Relaxed structures: amorphous Si73Al27 oxynitride with 73% N

A learned potential made each cell by melting and quenching, and DFT then relaxed it at 0 K.

A cell of the glass, with its volume free (Al11N41O15Si30), relaxed in r2SCAN+rVV10:
97
Lattice="10.2222 0 0 0 10.2222 0 0 0 10.2222" pbc="T T T"
N 9.214 4.27 0.023
Si 5.925 7.088 0.481
N 1.829 7.603 0.466
N 3.892 9.342 0.457
Si 2.202 9.221 0.564
N 6.968 10.192 0.641
N 7.347 6.262 0.878
Al 5.094 3.505 0.989
Al 2.777 5.899 0.96
N 9.242 1.633 1.103
Al 5.181 0.081 1.404
N 6.94 3.318 1.439
Si 8.666 3.307 1.358
Si 8.282 0.354 1.713
O 5.012 1.825 1.742
O 1.837 10.18 1.837
N 3.909 4.613 1.866
N 5.739 7.657 2.162
O 9.153 9.311 2.408
Si 6.451 2.239 2.636
Si 7.067 6.579 2.576
N 9.275 4.043 2.835
N 7.492 1.002 3.054
N 1.725 5.563 3.088
N 2.885 8.071 3.189
Si 2.642 9.773 3.19
Si 3.083 4.388 3.293
N 4.423 10.082 3.348
Si 4.606 8.196 3.363
N 6.744 5.242 3.479
O 8.387 7.082 3.518
N 1.884 3.142 3.588
Si 0.555 4.26 3.559
Si 9.242 8.542 3.87
Si 1.781 7.023 4.005
N 5.845 2.633 4.183
O 1.795 0.343 4.292
Al 8.451 5.062 4.294
Si 5.878 4.336 4.521
N 0.477 7.954 4.5
Si 1.974 1.886 4.733
Al 7.897 0.874 4.815
Si 4.874 1.046 4.799
N 4.152 4.664 4.842
N 5.03 7.568 4.812
N 10.143 4.614 5.172
N 8.634 9.474 5.174
N 3.54 2.013 5.318
O 6.29 0.327 5.355
N 2.19 6.666 5.693
O 0.835 2.135 5.845
Al 4.054 6.405 5.796
Al 5.749 8.83 5.849
N 7.12 4.749 5.93
O 4.289 9.926 6.133
N 8.46 2.227 6.161
Si 3.949 3.435 6.183
Si 10.003 3.3 6.317
Si 0.913 7.857 6.337
N 6.978 7.754 6.677
Si 8.357 8.702 6.71
Si 7.119 3.234 6.8
N 5.435 2.891 6.89
O 9.579 7.658 6.875
O 1.269 9.373 6.871
Al 1.452 5.271 6.966
Si 6.654 6.162 7.143
N 4.993 5.971 7.29
N 2.933 4.1 7.395
Si 3.988 0.023 7.714
N 0.15 4.147 7.738
Si 8.511 1.314 7.824
O 1.365 6.913 7.877
N 7.907 9.917 7.936
Si 1.232 0.313 7.984
N 2.742 1.094 7.984
O 3.618 8.669 8.11
N 10.091 1.246 8.287
N 7.375 2.511 8.399
Si 5.663 2.275 8.515
O 7.468 5.651 8.487
N 5.376 0.573 8.608
Al 4.166 5.102 8.633
Al 2.808 2.73 8.834
Si 6.701 9.752 9.222
N 4.606 3.332 9.427
N 6.007 8.193 9.397
Si 0.529 4.011 9.464
Si 0.959 6.788 9.498
Si 4.286 8.156 9.483
O 9.558 6.866 9.617
O 1.204 9.967 9.656
N 1.663 5.266 9.797
Si 8.407 5.723 9.844
N 1.457 2.713 10.018
N 4.335 6.474 10.078
Al 0.334 1.344 10.152

A cell of the glass, with its volume free (Al11N41O15Si30), relaxed in r2SCAN+rVV10:
97
Lattice="10.1767 0 0 0 10.1767 0 0 0 10.1767" pbc="T T T"
Al 9.896 3.139 0.706
N 9.414 1.25 0.859
Al 4.502 5.809 0.91
Si 2.605 8.367 1.038
Si 5.321 9.789 0.97
N 5.991 2.976 1.105
Si 7.118 4.251 1.074
Si 7.314 7.081 1.137
Si 2.841 3.018 1.341
N 3.146 4.665 1.387
N 6.298 5.702 1.402
N 6.422 8.513 1.408
N 3.663 9.607 1.441
Si 0.128 6.851 1.511
N 1.229 2.693 1.617
N 1.019 8.356 1.713
N 8.598 3.851 1.847
O 3.382 7.012 1.87
N 8.704 6.878 2.134
Si 0.362 1.335 2.179
N 5.726 0.558 2.444
Si 5.658 2.227 2.595
Si 2.583 5.659 2.672
N 3.835 2.393 2.784
N 0.892 5.914 2.803
Al 3.502 0.446 3.009
Al 6.738 9.35 2.967
N 1.491 0.417 3.188
Si 1.021 8.932 3.299
Si 8.523 3.05 3.351
N 9.588 1.718 3.621
N 6.833 2.843 3.678
Al 9.395 6.007 3.665
O 9.694 8.873 3.876
N 3.538 5.087 4.084
Si 3.381 3.289 4.271
O 2.092 8.194 4.29
O 9.28 4.28 4.384
N 1.764 2.849 4.643
N 7.105 8.801 4.575
N 3.781 0.027 4.81
Si 0.802 1.334 4.807
Si 8.687 8.619 5.116
Si 6.239 3.386 5.213
N 6.249 5.114 5.197
O 8.845 6.879 5.203
N 4.632 2.653 5.328
Si 0.425 3.705 5.328
Si 4.68 5.796 5.275
O 5 7.428 5.476
Si 2.619 9.164 5.538
N 1.27 0.009 5.894
Si 4.531 1.008 5.982
O 1.034 5.041 6.011
Si 6.135 8.571 5.952
N 10.033 2.36 6.215
Al 7.589 5.937 6.326
N 7.182 2.745 6.389
N 8.877 9.795 6.376
Al 8.364 1.421 6.625
N 5.822 10.135 6.619
N 3.877 5.243 6.748
O 2.911 8.311 6.847
Si 2.235 4.931 7.119
N 7.162 7.707 7.154
Si 0.236 9.745 7.216
O 8.641 4.961 7.425
N 3.833 0.975 7.608
O 6.315 5.499 7.737
N 2.212 3.368 7.789
Al 0.563 2.515 7.974
Al 7.4 3.495 8.021
N 10.092 8.136 7.963
Si 4.847 4.889 8.127
O 1.916 6.193 8.095
Si 5.128 10.104 8.233
Al 3.481 7.565 8.349
Si 3.429 2.415 8.412
Si 8.387 8.23 8.39
N 0.337 0.732 8.466
O 8.194 1.848 8.491
N 5.137 3.256 8.527
Si 6.114 7.073 8.613
N 5.078 8.464 8.655
Si 0.989 7.256 8.992
Al 9.066 5.266 9.128
O 10.074 3.667 9.22
N 4.592 6.141 9.263
O 8.222 9.588 9.26
Si 9.107 0.767 9.464
N 7.655 7.039 9.523
N 2.296 8.11 9.607
N 5.636 0.631 9.74
O 7.627 4.259 9.664
Si 5.204 2.279 9.989
N 3.479 2.251 10.132
N 0.095 6.323 10.073

A cell of the glass, with its volume free (Al11N41O15Si30), relaxed in r2SCAN+rVV10:
97
Lattice="10.2922 0 0 0 10.2922 0 0 0 10.2922" pbc="T T T"
N 7.391 4.182 0.018
Si 8.993 4.827 0.188
N 0.948 1.475 0.393
N 8.907 6.494 0.636
O 4.695 3.759 0.688
Si 5.128 7.629 0.886
O 2.976 9.7 1.063
Al 9.625 1.914 1.162
N 9.911 3.838 1.236
Si 10.232 7.465 1.24
N 5.727 9.198 1.287
Al 2.112 0.915 1.652
N 4.041 1.561 1.681
N 2.295 3.7 1.656
Al 7.64 8.996 1.864
Si 4.449 10.067 1.938
Si 3.851 3.343 2.133
Si 0.902 4.531 2.128
N 9.632 8.825 2.103
N 0.848 6.332 2.165
O 5.256 6.603 2.189
N 9.144 1.141 2.905
Si 10.186 10.022 3.193
N 1.474 0.416 3.289
N 7.283 7.937 3.418
O 4.189 9.562 3.404
N 4.443 4.006 3.533
O 6.94 2.403 3.648
Si 6.078 6.679 3.621
N 0.898 4.514 3.823
N 6.993 5.132 3.8
Si 0.663 6.205 3.855
Si 6.058 3.733 4.022
Si 8.417 1.902 4.259
Si 8.623 7.975 4.493
N 9.393 6.419 4.564
N 9.885 9.131 4.636
Si 1.911 1.055 4.82
Al 3.584 5.273 4.825
O 2.001 6.577 4.772
N 4.902 6.603 4.914
N 3.564 1.417 4.952
Si 8.272 5.131 4.976
Al 4.479 10.084 5.004
O 0.995 2.329 5.148
N 8.946 3.456 5.156
Si 0.412 3.789 5.237
O 6.155 10.289 5.298
O 5.774 3.354 5.662
N 8.593 0.917 5.772
Si 4.201 2.565 5.977
N 8.001 8.376 6.096
N 1.421 0.106 6.185
Si 7.395 10.007 6.241
N 3.406 4.01 6.284
N 3.812 8.912 6.263
Si 10.165 9.566 6.307
N 7.5 5.517 6.45
Si 4.474 7.349 6.422
N 0.588 4.873 6.538
Al 1.507 6.473 6.517
Al 8.982 2.301 6.987
Si 7.354 7.094 7.041
Si 2.367 9.238 6.994
N 0.864 8.108 7.052
O 4.796 1.636 7.187
Al 6.428 4.224 7.151
N 3.239 6.427 7.188
O 5.802 7.404 7.392
Si 3.382 4.842 7.811
N 7.053 0.01 7.911
N 0.279 2.444 7.932
N 7.327 2.743 7.857
Si 6.12 1.408 8.036
Si 0.586 4.128 8.077
N 9.697 9.836 8.163
O 5.077 4.666 8.396
O 8.222 7.092 8.398
Si 0.576 8.707 8.689
N 2.179 9.569 8.717
Al 1.42 1.168 8.848
N 2.062 4.526 8.881
O 9.662 4.767 8.986
Si 8.3 10.208 9.19
N 3.058 2.048 9.301
N 5.865 1.788 9.67
Si 7.388 2.621 9.669
Si 7.86 7.364 9.922
N 8.469 1.411 10.087
Al 5.746 4.976 10.108
Al 1.899 3.197 10.216
O 6.3 6.743 10.221
N 0.915 8.017 10.195
Si 2.607 8.536 10.171
Si 4.361 2.113 10.257
N 3.768 7.4 10.291
N 7.995 8.967 10.288

A cell of the glass, with its volume free (Al11N41O15Si30), relaxed in r2SCAN+rVV10:
97
Lattice="10.2634 0 0 0 10.2634 0 0 0 10.2634" pbc="T T T"
O 9.538 3.052 0.022
Si 7.306 0.832 0.213
Al 2.277 8.508 0.183
N 5.872 10.145 0.171
Si 4.788 4.745 0.301
Si 7.543 6.244 0.523
Si 2.35 1.143 0.586
Si 9.969 4.256 0.91
Si 5.131 7.401 0.939
O 4.636 3.368 1.029
N 0.694 8.247 0.995
N 3.948 8.578 1.138
N 6.797 7.539 1.327
N 4.388 5.979 1.363
Al 10.151 9.801 1.427
N 8.809 5.561 1.516
Si 4.696 10.062 1.463
N 0.982 1.044 1.615
N 3.702 1.085 1.635
O 7.297 1.363 1.765
Al 0.717 6.663 1.792
O 0.591 3.828 2.166
Al 4.043 2.672 2.54
Al 7.455 8.633 2.685
Si 0.973 2.313 2.808
N 8.977 9.638 2.803
N 2.212 6.397 2.913
Si 3.894 6.04 2.999
N 5.712 9.797 2.958
Si 6.638 1.032 3.229
Si 8.474 5.867 3.221
O 5.606 2.282 3.537
O 10.079 6.219 3.543
N 2.455 2.656 3.626
O 9.897 1.98 3.656
N 4.306 4.51 3.718
O 7.335 4.84 3.665
O 7.758 7.264 3.824
N 4.841 7.182 3.862
Si 9.333 0.483 4.058
Si 4.709 8.848 4.209
Al 6.022 3.867 4.351
Si 1.343 6.396 4.365
N 7.708 0.901 4.534
O 3.221 9.526 4.486
Si 2.995 3.869 4.705
Al 6.376 7.04 5.036
N 0.254 0.027 5.246
N 1.77 4.985 5.251
Si 1.753 9.331 5.294
N 1.344 7.683 5.435
N 5.865 8.767 5.484
N 7.105 3.384 5.821
O 9.539 4.522 5.855
Si 7.411 1.731 5.997
N 3.987 3.57 6.125
Si 8.014 4.626 6.52
N 7.141 6.122 6.48
N 5.868 1.132 6.568
Si 0.725 4.799 6.567
Si 5.829 9.721 6.817
O 8.679 1.301 6.937
Si 0.096 0.293 7.008
N 1.854 9.659 6.988
Si 4.71 2.283 7.119
O 4.379 6.228 7.089
Al 1.002 7.937 7.338
Si 4.285 4.591 7.499
N 0.384 6.159 7.641
N 3.272 1.624 7.733
N 9.806 9.062 7.809
N 1.637 4.085 7.865
N 4.478 9.433 7.881
N 0.49 1.625 8.04
N 5.394 3.499 8.132
Al 6.815 6.964 8.069
N 6.959 8.971 8.089
Si 2.982 10.258 8.094
N 8.514 4.342 8.224
Si 1.905 2.461 8.396
Al 9.166 2.368 8.649
Si 3.908 6.822 8.57
Si 9.477 5.724 8.798
N 2.314 7.308 8.837
Si 1.764 5.512 8.929
Si 8.573 8.85 8.867
Al 6.902 3.606 9.116
N 3.636 5.156 9.174
Si 5.552 9.139 9.151
N 7.487 1.916 9.283
N 8.342 7.001 9.28
N 5.307 7.416 9.37
N 2.419 10.15 9.684
O 2.218 2.572 10.005
N 6.463 5.075 10.133
N 0.489 5.455 10.149
O 8.574 9.865 10.234

A cell of the glass, with its volume free (Al11N41O15Si30), relaxed in r2SCAN+rVV10:
97
Lattice="10.2727 0 0 0 10.2727 0 0 0 10.2727" pbc="T T T"
O 5.336 2.129 0.037
N 0.174 7.932 0.123
N 4.886 4.692 0.175
Al 3.444 9.645 0.291
N 2.881 2.852 0.489
Si 9.733 2.349 0.635
N 7.829 5.295 0.633
Al 4.596 6.674 0.597
Si 7.59 7.024 0.7
O 3.118 7.765 0.688
N 0.328 3.897 0.82
O 6.799 0.24 0.916
Si 5.355 3.338 1.325
O 3.413 0.452 1.609
N 5.946 7.373 1.674
N 8.409 8.1 1.762
Si 10.108 8.082 1.839
N 9.294 1.413 1.912
Si 2.973 1.968 2.018
N 6.885 3.169 2.044
Al 7.488 1.405 2.248
Si 7.725 4.623 2.23
Si 0.403 4.872 2.194
Al 6.91 9.077 2.158
N 0.542 6.591 2.357
N 4.334 2.888 2.66
O 9.234 4.379 2.947
N 0.613 9.399 2.854
Si 0.142 0.883 3.084
N 1.601 1.957 3.14
O 4.65 5.365 3.269
Si 5.814 6.565 3.322
N 7.044 0.077 3.406
N 7.27 5.734 3.437
N 1.503 4.693 3.526
Si 1.119 6.308 4.012
Si 4.584 3.895 4.095
O 2.298 7.492 4.24
Si 1.585 9.099 4.284
Si 1.718 3.233 4.407
N 9.487 0.971 4.519
N 5.431 7.671 4.531
Al 8.665 5.333 4.603
Si 8.106 10.252 4.693
N 2.971 9.875 4.8
N 10.012 6.513 4.987
N 3.27 3.403 5.136
Al 3.852 8.287 5.173
N 8.292 8.686 5.305
Al 9.201 2.421 5.604
N 8.225 3.904 5.628
N 5.534 4.054 5.608
O 0.674 8.973 5.627
N 0.676 3.06 5.691
Al 6.774 7.801 5.75
O 7.377 0.856 5.94
Si 9.716 7.958 5.871
Al 3.052 0.501 6.364
Si 6.956 4.556 6.476
O 4.766 0.544 6.582
Si 4.143 3.77 6.591
O 1.789 5.956 6.572
N 7.328 6.284 6.589
Si 6.277 0.339 6.988
N 3.768 7.972 7.076
O 6.249 8.893 7.187
Si 0.915 2.556 7.262
O 9.461 2.082 7.413
N 1.707 1.06 7.483
Si 3.02 6.49 7.465
N 9.701 7.62 7.587
N 4.082 5.159 7.65
O 4.14 2.651 7.773
Al 0.679 5.449 7.917
Si 8.36 6.566 7.953
N 6.694 4.375 8.297
Si 4.996 8.387 8.255
N 6.932 0.926 8.441
N 1.412 3.775 8.376
N 9.22 5.184 8.47
Si 8.591 1.339 8.629
Si 5.359 5.322 8.813
Si 1.003 0.37 8.902
O 2.02 6.577 8.898
N 9.537 10.163 8.852
Si 9.37 8.481 9.106
N 5.223 6.971 9.171
Al 4.054 3.111 9.43
Si 8.105 4.299 9.4
N 7.895 7.589 9.351
N 2.068 9.436 9.393
N 4.891 9.684 9.428
Si 5.994 0.63 9.83
N 8.451 2.643 9.803
Si 1.778 7.872 9.914
N 0.703 1.667 9.962
Si 1.456 3.204 9.982

A cell of the glass, with its volume free (Al12N42O17Si31), relaxed in r2SCAN+rVV10:
102
Lattice="10.3201 0 0 0 10.3201 0 0 0 10.3201" pbc="T T T"
O 6.047 4.574 0.105
N 9.562 3.738 0.249
Al 4.221 7.365 0.353
O 6.291 10.304 0.437
Si 8.299 2.657 0.574
N 5.993 7.634 0.555
Si 2.471 10.046 0.63
Si 8.07 10.045 0.787
Al 0.947 3.499 0.925
N 1.054 8.903 0.901
N 4.87 2.309 0.987
N 8.854 1.163 1.249
N 1.82 5.125 1.308
Si 5.575 3.799 1.423
N 8.444 5.876 1.39
O 7.217 3.234 1.786
Al 7.313 7.308 1.766
N 8.491 8.792 1.826
O 3.479 7.25 1.976
N 3.508 10.29 1.962
N 1.064 2.143 2.112
Si 4.639 1.24 2.265
Si 10.171 8.717 2.252
Si 3.031 5.664 2.398
N 4.528 4.691 2.517
Si 9.965 1.299 2.606
Si 9.092 6.032 2.953
N 6.096 0.948 3.098
Al 3.504 8.749 3.101
N 10.313 7.214 3.176
N 0.159 10.114 3.21
Al 7.323 2.299 3.373
O 3.933 2.384 3.378
Al 2.153 2.172 3.541
N 7.322 6.619 3.648
N 9.094 2.106 3.835
N 5.187 8.757 3.786
Si 4.74 3.756 4.012
N 2.468 5.944 4.014
N 9.115 4.759 4.075
N 6.412 3.669 4.211
N 2.064 8.605 4.223
Si 1.269 7.129 4.381
Si 5.923 10.19 4.381
Si 7.425 5.031 4.512
Si 6.056 7.526 4.589
Si 1.192 10.024 4.598
N 2.445 0.84 4.703
O 1.234 3.288 4.74
O 5.105 6.18 4.735
Si 9.768 3.336 4.84
O 7.443 9.619 4.772
Si 3.635 5.821 5.298
N 3.746 4.083 5.362
N 5.12 0.811 5.749
N 0.792 6.988 6.035
Si 3.393 0.775 6.102
Si 2.292 3.504 6.082
O 7.497 5.281 6.079
N 0.272 10.218 6.078
N 6.152 8.044 6.213
N 9.491 2.991 6.441
Si 7.444 9.149 6.392
Al 0.018 8.485 6.636
Al 9.277 1.173 6.718
N 3.419 6.625 6.768
N 7.568 0.47 7.004
Si 6.173 1.398 7.011
O 1.629 4.667 6.98
N 2.641 2.151 7.091
N 8.638 8.221 7.114
O 6.488 2.991 7.192
Si 1.8 6.306 7.233
N 2.95 9.854 7.182
Al 5.132 7.096 7.356
Si 7.134 4.547 7.47
Al 1.22 0.281 7.828
N 5.824 5.518 7.994
O 10.234 1.466 8.315
Al 9.823 3.288 8.293
O 5.171 0.874 8.408
N 0.434 8.916 8.508
N 8.439 4.583 8.566
O 5.242 8.724 8.585
Si 3.823 9.885 8.602
Si 9.084 8.284 8.73
Si 2.851 2.51 8.832
O 4.321 3.293 8.908
N 1.468 6.498 8.965
Si 4.968 4.801 9.213
N 2.727 0.851 9.526
N 1.716 3.617 9.47
O 9.221 6.885 9.543
N 7.999 9.288 9.54
O 7.367 2.21 9.672
Si 1.416 8.11 9.65
N 3.109 8.749 9.846
Si 6.373 8.853 9.821
Al 5.791 1.58 9.925
Si 2.208 5.251 9.939
N 3.807 5.783 9.876
Si 8.824 5.35 10.091
